Relaxed structures: Pbcn V2C(110) on P42/mmc PtS(101)

2 cells of V2C(110) on 3 of PtS(101), with [1-10] along [10-1]; the film is strained by +4.4% and −3.5% in the plane and −0.1% along its normal. The learned potential PET-MAD placed the film on the substrate, for up to three pairs of terminations. DFT then relaxed up to 6 Å on each side of the interface, with the rest of the substrate held and the rest of the film rigid, and the same atoms of each slab alone.

The interface (32 C, 48 Pt, 48 S and 64 V atoms), relaxed in r2SCAN+rVV10:
192
Lattice="0 7.0396 0 -10.4293 0 0 0 0 50.4" pbc="T T F"
S -6.953 3.448 6.91
S -3.477 3.448 6.91
S -0.001 3.448 6.91
Pt -8.692 2.14 7.701
Pt -5.215 2.14 7.701
Pt -1.739 2.14 7.701
Pt -10.427 5.553 7.717
Pt -6.95 5.553 7.717
Pt -3.474 5.553 7.717
S -6.952 0.762 8.365
S -3.476 0.762 8.365
S 0.001 0.762 8.365
S -10.428 5.122 9.92
S -6.951 5.122 9.92
S -3.475 5.122 9.92
Pt -6.953 0.27 10.639
Pt -3.476 0.27 10.639
Pt 0 0.27 10.639
Pt -8.689 3.781 10.635
Pt -5.213 3.781 10.635
Pt -1.736 3.781 10.635
S -10.428 2.452 11.396
S -6.951 2.452 11.396
S -3.475 2.452 11.396
S -6.953 6.826 12.902
S -3.476 6.826 12.902
S 0 6.826 12.902
Pt -6.953 1.975 13.658
Pt -3.476 1.975 13.658
Pt 0 1.975 13.658
Pt -8.691 5.495 13.658
Pt -5.215 5.495 13.658
Pt -1.738 5.495 13.658
S -6.953 4.164 14.413
S -3.476 4.164 14.413
S 0 4.164 14.413
S -6.953 1.503 15.925
S -3.476 1.503 15.925
S 0 1.503 15.925
Pt -8.691 0.172 16.68
Pt -5.215 0.172 16.68
Pt -1.738 0.172 16.68
Pt -6.953 3.692 16.68
Pt -3.476 3.692 16.68
Pt 0 3.692 16.68
S -6.953 5.881 17.436
S -3.476 5.881 17.436
S 0 5.881 17.436
S -6.953 3.22 18.948
S -3.476 3.22 18.948
S 0 3.22 18.948
Pt -8.691 1.889 19.703
Pt -5.215 1.889 19.703
Pt -1.738 1.889 19.703
Pt -6.953 5.409 19.703
Pt -3.476 5.409 19.703
Pt 0 5.409 19.703
S -6.953 0.558 20.459
S -3.476 0.558 20.459
S 0 0.558 20.459
S -6.953 4.937 21.971
S -3.476 4.937 21.971
S 0 4.937 21.971
Pt -6.953 0.086 22.726
Pt -3.476 0.086 22.726
Pt 0 0.086 22.726
Pt -8.691 3.606 22.726
Pt -5.215 3.606 22.726
Pt -1.738 3.606 22.726
S -6.953 2.275 23.482
S -3.476 2.275 23.482
S 0 2.275 23.482
S -10.425 6.634 24.976
S -6.973 6.632 24.975
S -3.484 6.611 24.958
Pt -1.726 5.249 25.646
Pt -5.229 5.258 25.631
Pt -6.959 1.793 25.718
Pt -3.497 1.787 25.732
Pt -8.713 5.286 25.726
Pt -10.408 1.766 25.786
S -3.477 3.938 26.361
S -6.981 3.977 26.484
S -0.007 3.96 26.597
S -10.427 0.871 27.927
S -7 1.212 27.933
S -3.463 1.221 27.994
Pt -1.817 6.555 28.307
S -3.599 5.175 28.722
Pt -5.273 6.756 28.699
Pt -8.655 6.605 28.764
Pt -7.263 3.317 28.875
Pt -10.135 2.28 29.76
Pt -4.8 2.317 29.79
S -6.904 5.464 29.845
S -0.827 5.483 30.133
V -2.329 1.387 30.311
V -7.154 1.133 30.411
V -9.155 4.626 30.436
V -4.448 4.77 30.715
V -9.862 0.017 31.272
V -4.803 0.123 31.347
V -1.352 3.503 31.3
V -6.57 3.478 31.378
C -8.207 0.732 32.095
C -3.04 0.746 32.064
V -9.195 2.498 32.149
C -3.048 4.307 32.126
V -7.285 5.978 32.132
V -2.093 6.041 32.061
V -3.948 2.539 32.194
C -8.277 4.225 32.208
V -1.366 1.395 33.029
C -0.402 6.713 33.013
V -6.584 1.395 33.096
C -5.657 3.178 33.123
C -0.47 3.174 33.052
V -9.956 4.913 33.079
V -4.718 4.945 33.149
C -5.615 6.725 33.087
V -9.135 0.395 33.9
V -3.892 0.425 33.919
V -2.165 3.949 33.921
V -7.355 3.925 33.959
V -4.729 2.749 34.839
V -9.968 2.752 34.808
V -6.569 6.287 34.819
V -1.338 6.279 34.784
V -7.336 1.739 35.666
V -2.105 1.741 35.654
C -8.273 3.485 35.711
C -3.038 3.49 35.707
V -9.195 5.261 35.656
V -3.971 5.266 35.665
C -8.264 7.007 35.699
C -3.034 7.006 35.699
V -9.936 0.647 36.633
V -4.722 0.647 36.633
C -5.652 2.421 36.578
C -0.437 2.421 36.578
V -6.584 4.167 36.637
V -1.369 4.167 36.637
C -5.653 5.941 36.577
C -0.439 5.941 36.577
V -9.182 3.149 37.466
V -3.967 3.149 37.466
V -7.337 6.669 37.467
V -2.122 6.669 37.467
V -6.572 1.938 38.346
V -1.357 1.938 38.346
V -9.948 5.464 38.349
V -4.734 5.464 38.349
V -9.183 0.941 39.183
V -3.969 0.941 39.183
C -8.25 2.682 39.217
C -3.035 2.682 39.217
V -7.336 4.46 39.181
V -2.121 4.46 39.181
C -8.269 6.202 39.218
C -3.054 6.202 39.218
C -5.64 1.581 40.114
C -0.425 1.581 40.114
V -9.926 3.34 40.149
V -4.712 3.34 40.149
C -5.665 5.101 40.115
C -0.45 5.101 40.115
V -6.593 6.859 40.152
V -1.378 6.859 40.152
V -7.316 2.317 40.977
V -2.101 2.317 40.977
V -9.201 5.836 40.979
V -3.987 5.836 40.979
V -9.958 1.197 41.935
V -4.743 1.197 41.935
V -6.558 4.716 41.936
V -1.343 4.716 41.936
V -7.4 0.11 42.638
V -2.186 0.11 42.638
V -9.117 3.629 42.639
V -3.903 3.629 42.639
C -8.243 1.871 42.815
C -3.028 1.871 42.815
C -8.274 5.391 42.817
C -3.06 5.391 42.817
V -6.484 2.502 43.49
V -1.27 2.502 43.49
V -10.035 6.022 43.488
V -4.82 6.022 43.488
C -5.789 0.695 43.58
C -0.575 0.695 43.58
C -5.514 4.211 43.58
C -0.299 4.211 43.58

The strained slab of Pbcn V2C(110) alone (32 C and 64 V atoms), relaxed in r2SCAN+rVV10:
96
Lattice="0 7.0396 0 -10.4293 0 0 0 0 25.92" pbc="T T F"
V -7.071 1.282 6.493
V -1.856 1.282 6.493
V -9.476 4.79 6.492
V -4.262 4.79 6.492
V -6.544 3.506 7.207
V -1.329 3.506 7.207
V -10.013 7.019 7.206
V -4.798 7.019 7.206
C -8.312 0.715 7.921
C -3.098 0.715 7.921
V -9.235 2.502 7.866
V -4.02 2.502 7.866
C -8.245 4.234 7.929
C -3.03 4.234 7.929
V -7.324 6.022 7.865
V -2.109 6.022 7.865
V -6.611 1.385 8.874
V -1.396 1.385 8.874
C -5.699 3.164 8.924
C -0.484 3.164 8.924
V -9.945 4.905 8.878
V -4.731 4.905 8.878
C -5.644 6.683 8.923
C -0.429 6.683 8.923
V -9.13 0.423 9.759
V -3.916 0.423 9.759
V -7.425 3.942 9.761
V -2.21 3.942 9.761
V -9.966 2.745 10.639
V -4.752 2.745 10.639
V -6.59 6.265 10.639
V -1.376 6.265 10.639
V -7.343 1.729 11.501
V -2.128 1.729 11.501
C -8.279 3.474 11.538
C -3.064 3.474 11.538
V -9.215 5.249 11.502
V -4 5.249 11.502
C -8.278 6.994 11.537
C -3.063 6.994 11.537
C -5.671 2.411 12.408
C -0.456 2.411 12.408
C -5.672 5.93 12.407
C -0.458 5.93 12.407
V -9.955 0.636 12.463
V -4.741 0.636 12.463
V -6.602 4.156 12.467
V -1.388 4.156 12.467
V -9.201 3.138 13.296
V -3.986 3.138 13.296
V -7.356 6.658 13.296
V -2.141 6.658 13.296
V -6.591 1.927 14.176
V -1.376 1.927 14.176
V -9.967 5.453 14.179
V -4.753 5.453 14.179
V -9.202 0.93 15.012
V -3.988 0.93 15.012
C -8.269 2.671 15.047
C -3.054 2.671 15.047
V -7.355 4.449 15.01
V -2.14 4.449 15.01
C -8.288 6.191 15.048
C -3.073 6.191 15.048
C -5.659 1.571 15.944
C -0.444 1.571 15.944
C -5.684 5.09 15.945
C -0.469 5.09 15.945
V -9.945 3.329 15.979
V -4.731 3.329 15.979
V -6.612 6.849 15.982
V -1.397 6.849 15.982
V -7.335 2.306 16.807
V -2.12 2.306 16.807
V -9.22 5.825 16.809
V -4.006 5.825 16.809
V -9.977 1.186 17.765
V -4.762 1.186 17.765
V -6.577 4.705 17.765
V -1.362 4.705 17.765
V -7.419 0.099 18.468
V -2.205 0.099 18.468
V -9.136 3.618 18.469
V -3.922 3.618 18.469
C -8.262 1.86 18.645
C -3.047 1.86 18.645
C -8.293 5.38 18.647
C -3.079 5.38 18.647
V -6.503 2.491 19.32
V -1.289 2.491 19.32
V -10.054 6.011 19.317
V -4.839 6.011 19.317
C -5.808 0.684 19.41
C -0.594 0.684 19.41
C -5.533 4.2 19.41
C -0.318 4.2 19.41

The interface (32 C, 48 Pt, 48 S and 64 V atoms), relaxed in r2SCAN+rVV10:
192
Lattice="0 7.0396 0 -10.4293 0 0 0 0 50.4" pbc="T T F"
S -6.953 3.448 6.773
S -3.477 3.448 6.773
S -0.001 3.448 6.773
Pt -8.692 2.14 7.564
Pt -5.215 2.14 7.564
Pt -1.739 2.14 7.564
Pt -10.427 5.553 7.581
Pt -6.95 5.553 7.581
Pt -3.474 5.553 7.581
S -6.952 0.762 8.229
S -3.476 0.762 8.229
S 0.001 0.762 8.229
S -10.428 5.122 9.784
S -6.951 5.122 9.784
S -3.475 5.122 9.784
Pt -6.953 0.27 10.502
Pt -3.476 0.27 10.502
Pt 0 0.27 10.502
Pt -8.689 3.781 10.498
Pt -5.213 3.781 10.498
Pt -1.736 3.781 10.498
S -10.428 2.452 11.26
S -6.951 2.452 11.26
S -3.475 2.452 11.26
S -6.953 6.826 12.765
S -3.476 6.826 12.765
S 0 6.826 12.765
Pt -6.953 1.975 13.521
Pt -3.476 1.975 13.521
Pt 0 1.975 13.521
Pt -8.691 5.495 13.521
Pt -5.215 5.495 13.521
Pt -1.738 5.495 13.521
S -6.953 4.164 14.277
S -3.476 4.164 14.277
S 0 4.164 14.277
S -6.953 1.503 15.788
S -3.476 1.503 15.788
S 0 1.503 15.788
Pt -8.691 0.172 16.544
Pt -5.215 0.172 16.544
Pt -1.738 0.172 16.544
Pt -6.953 3.692 16.544
Pt -3.476 3.692 16.544
Pt 0 3.692 16.544
S -6.953 5.881 17.3
S -3.476 5.881 17.3
S 0 5.881 17.3
S -6.953 3.22 18.811
S -3.476 3.22 18.811
S 0 3.22 18.811
Pt -8.691 1.889 19.567
Pt -5.215 1.889 19.567
Pt -1.738 1.889 19.567
Pt -6.953 5.409 19.567
Pt -3.476 5.409 19.567
Pt 0 5.409 19.567
S -6.953 0.558 20.323
S -3.476 0.558 20.323
S 0 0.558 20.323
S -6.953 4.937 21.834
S -3.476 4.937 21.834
S 0 4.937 21.834
Pt -6.953 0.086 22.59
Pt -3.476 0.086 22.59
Pt 0 0.086 22.59
Pt -8.691 3.606 22.59
Pt -5.215 3.606 22.59
Pt -1.738 3.606 22.59
S -6.953 2.275 23.345
S -3.476 2.275 23.345
S 0 2.275 23.345
S -10.39 6.635 24.842
S -3.499 6.648 24.849
S -6.955 6.637 24.873
Pt -1.734 5.308 25.536
Pt -10.372 1.788 25.588
Pt -3.481 1.808 25.585
Pt -8.677 5.292 25.64
Pt -6.957 1.762 25.662
Pt -5.225 5.316 25.663
S -3.456 3.989 26.32
S -0.012 3.968 26.337
S -6.952 3.954 26.5
S -10.378 1.207 27.792
S -3.451 1.277 27.794
S -6.933 1.039 27.923
Pt -1.752 6.836 28.233
Pt -5.236 6.665 28.537
Pt -8.742 6.75 28.565
Pt -0.154 3.305 28.742
Pt -3.025 3.357 28.68
Pt -7.064 3.098 28.928
S -0.132 5.536 29.274
S -3.4 5.532 29.364
S -7.449 5.195 29.849
V -6.891 0.414 30.535
V -1.769 0.031 30.737
V -9.013 3.538 30.71
V -4.019 3.069 30.799
C -5.193 1.11 31.344
V -1.14 2.635 31.308
V -4.489 6.217 31.345
C -0.16 0.921 31.412
V -9.692 6.173 31.401
V -6.44 2.672 31.491
C -5.346 4.335 31.535
C -0.137 4.325 31.633
C -2.777 3.316 32.338
V -7.029 5.133 32.288
C -7.965 6.937 32.253
V -8.979 1.564 32.399
C -8.017 3.374 32.44
C -2.795 6.745 32.37
V -3.657 1.48 32.538
V -1.744 5.022 32.48
V -6.254 0.551 33.201
V -1.089 0.501 33.257
V -9.614 4.092 33.349
V -4.428 4.058 33.299
V -7.074 2.89 34.145
V -1.861 2.871 34.14
V -8.884 6.45 34.094
V -3.693 6.388 34.14
C -5.392 0.093 35.004
C -0.159 0.086 35.022
V -9.666 1.855 34.988
V -4.465 1.865 35.005
C -5.39 3.62 35.036
C -0.176 3.597 35.043
V -6.328 5.394 34.958
V -1.083 5.383 34.994
C -7.988 2.544 35.899
C -2.773 2.544 35.899
C -7.989 6.064 35.898
C -2.775 6.064 35.898
V -7.058 0.77 35.954
V -1.843 0.77 35.954
V -8.919 4.29 35.957
V -3.705 4.29 35.957
V -6.303 3.272 36.787
V -1.089 3.272 36.787
V -9.673 6.792 36.787
V -4.458 6.792 36.787
V -8.908 2.061 37.667
V -3.693 2.061 37.667
V -7.069 5.587 37.67
V -1.855 5.587 37.67
V -6.312 1.046 38.499
V -1.097 1.046 38.499
V -9.665 4.564 38.498
V -4.45 4.564 38.498
C -5.38 2.79 38.556
C -0.165 2.79 38.556
C -5.381 6.31 38.556
C -0.167 6.31 38.556
C -7.995 1.702 39.424
C -2.781 1.702 39.424
C -7.981 5.222 39.424
C -2.767 5.222 39.424
V -7.06 3.447 39.474
V -1.845 3.447 39.474
V -8.916 6.967 39.475
V -3.701 6.967 39.475
V -9.687 2.421 40.313
V -4.473 2.421 40.313
V -6.287 5.939 40.312
V -1.073 5.939 40.312
V -7.134 1.319 41.207
V -1.919 1.319 41.207
V -8.838 4.836 41.206
V -3.623 4.836 41.206
C -5.363 5.558 42.044
C -0.148 5.558 42.044
C -5.393 2.041 42.05
C -0.178 2.041 42.05
V -9.704 0.288 42.154
V -4.49 0.288 42.154
V -6.269 3.807 42.159
V -1.054 3.807 42.159
V -8.84 2.709 42.841
V -3.625 2.709 42.841
V -7.128 6.229 42.834
V -1.913 6.229 42.834
C -8.052 0.914 43.151
C -2.837 0.914 43.151
C -7.924 4.438 43.153
C -2.71 4.438 43.153
V -6.356 1.631 43.672
V -1.142 1.631 43.672
V -9.617 5.168 43.67
V -4.402 5.168 43.67

The strained slab of Pbcn V2C(110) alone (32 C and 64 V atoms), relaxed in r2SCAN+rVV10:
96
Lattice="0 7.0396 0 -10.4293 0 0 0 0 25.92" pbc="T T F"
V -8.978 3.421 6.514
V -3.763 3.421 6.514
V -6.982 6.938 6.514
V -1.767 6.938 6.514
C -5.29 0.688 6.976
C -0.076 0.688 6.976
C -5.456 4.209 6.976
C -0.241 4.208 6.976
V -6.26 2.418 7.373
V -1.045 2.418 7.373
V -9.701 5.938 7.373
V -4.486 5.938 7.373
V -8.931 1.394 8.049
V -3.716 1.394 8.049
V -7.03 4.913 8.049
V -1.815 4.913 8.049
C -7.983 3.165 8.143
C -2.768 3.166 8.143
C -7.978 6.685 8.143
C -2.763 6.685 8.143
V -6.24 0.384 8.969
V -1.025 0.384 8.969
V -9.721 3.904 8.969
V -4.507 3.904 8.969
V -7.073 2.845 9.875
V -1.858 2.845 9.874
V -8.889 6.365 9.874
V -3.674 6.365 9.874
V -9.66 1.821 10.695
V -4.446 1.821 10.695
V -6.301 5.341 10.696
V -1.086 5.341 10.696
C -5.368 0.049 10.761
C -0.154 0.049 10.761
C -5.378 3.569 10.761
C -0.163 3.569 10.761
C -7.98 2.495 11.632
C -2.765 2.495 11.632
C -7.981 6.015 11.631
C -2.767 6.015 11.631
V -7.05 0.721 11.687
V -1.835 0.721 11.687
V -8.912 4.24 11.691
V -3.697 4.24 11.691
V -6.295 3.223 12.52
V -1.081 3.223 12.52
V -9.665 6.743 12.52
V -4.45 6.743 12.52
V -8.9 2.011 13.4
V -3.685 2.011 13.4
V -7.062 5.538 13.403
V -1.847 5.538 13.403
V -6.304 0.998 14.232
V -1.089 0.998 14.232
V -9.657 4.515 14.231
V -4.443 4.515 14.231
C -5.372 2.741 14.29
C -0.157 2.741 14.29
C -5.374 6.261 14.29
C -0.159 6.261 14.29
C -7.988 1.653 15.157
C -2.773 1.653 15.157
V -7.052 3.398 15.207
V -1.838 3.398 15.207
C -7.974 5.173 15.157
C -2.759 5.173 15.157
V -8.908 6.918 15.208
V -3.693 6.918 15.208
V -9.68 2.372 16.046
V -4.465 2.372 16.046
V -6.279 5.89 16.045
V -1.065 5.89 16.045
V -7.126 1.27 16.94
V -1.912 1.27 16.94
V -8.83 4.787 16.939
V -3.615 4.787 16.939
C -5.385 1.992 17.784
C -0.17 1.992 17.784
C -5.355 5.509 17.778
C -0.141 5.509 17.778
V -9.697 0.239 17.887
V -4.482 0.239 17.887
V -6.261 3.758 17.892
V -1.046 3.758 17.892
V -8.832 2.66 18.574
V -3.618 2.66 18.574
V -7.12 6.18 18.568
V -1.906 6.18 18.568
C -8.044 0.865 18.885
C -2.829 0.865 18.885
C -7.917 4.389 18.886
C -2.702 4.389 18.886
V -6.349 1.582 19.405
V -1.134 1.582 19.405
V -9.609 5.119 19.403
V -4.394 5.119 19.403
